Relaxed surfaces of V7Te10 (P-1)

Miller indices refer to the conventional cell with roughly a = 6.8 Å, b = 10.3 Å, c = 7.4 Å, alpha = 113.6°, beta = 62.7°, gamma = 109.1°. A slab's termination, or an adsorbate's site, needn't be the most stable one. Unless it was free, the lattice is the bulk crystal's, which may come from another functional.

A (100) slab (20 Te and 14 V atoms, net moment 30.1 μB), relaxed in r2SCAN+rVV10 with the first 11 atoms held:
34
Lattice="7.3891 0 0 3.1119 9.6245 0 0 0 26.158" pbc="T T F"
Te 5.915 7.973 11.117
V 4.093 0.638 11.798
Te 9.663 8.865 11.819
Te 1.815 2.046 12.309
Te 5.469 2.768 12.993
V 3.199 4.295 13.165
Te 8.318 5.821 13.338
Te 4.582 6.543 14.022
V 9.693 7.951 14.533
Te 7.235 9.349 14.512
Te 0.482 0.617 15.214
Te 4.747 7.327 7.096
Te 8.366 7.516 8.111
Te 0.75 0.885 8.525
V 6.185 9.079 8.664
V 5.96 6.238 9.1
Te 4.576 1.624 9.22
V 3.484 7.891 9.47
Te 7.378 4.2 9.721
V 2.251 2.798 9.839
Te 3.548 5.198 10.401
V 8.413 6.613 10.743
V 6.859 1.794 10.866
V 6.934 6.737 15.522
V 5.483 1.886 15.688
Te 3.046 3.304 15.79
V 4.218 5.667 16.412
Te 6.472 4.255 16.699
V 2.784 0.756 16.774
Te 9.259 6.934 17.063
V 3.108 9.33 17.557
Te 5.433 7.73 17.754
Te 5.098 0.965 18.204
Te 1.349 1.474 18.893

A (1-10) slab (20 Te and 14 V atoms, net moment 30.1 μB), relaxed in r2SCAN+rVV10 with the first 13 atoms held:
34
Lattice="7.3891 0 0 -0.9919 10.4122 0 0 0 25.1431" pbc="T T F"
V 3.199 5.206 10.677
Te 1.815 2.867 11.242
V -0.483 8.527 11.203
Te 5.469 3.849 11.397
V 4.093 1.417 11.615
Te 1.812 9.555 12.348
Te 6.551 0.275 12.423
V 4.186 8.26 12.72
Te 3.066 5.857 13.342
Te 6.616 7.028 13.452
V 5.496 4.625 14.074
Te 4.123 2.198 14.371
Te 0.482 3.33 14.446
Te -0.174 2.747 7.471
Te 3.25 4.288 8.074
V 2.152 1.864 8.705
Te 4.572 0.762 8.899
Te -0.209 9.96 8.853
V 0.861 4.302 9.188
Te 0.962 6.739 9.837
V 2.247 9.085 9.845
V 6.86 1.789 10.072
Te 4.529 7.565 10.068
V 6.578 1.027 15.219
Te 4.163 9.043 15.483
V 2.791 4.354 15.632
Te 0.388 10.001 15.937
V 6.568 7.638 16.001
V 3.778 0.768 16.561
Te 5.127 5.348 16.742
V 0.011 3.832 16.928
Te 1.271 6.218 17.035
Te 6.077 1.649 17.8
Te 2.386 2.76 17.83
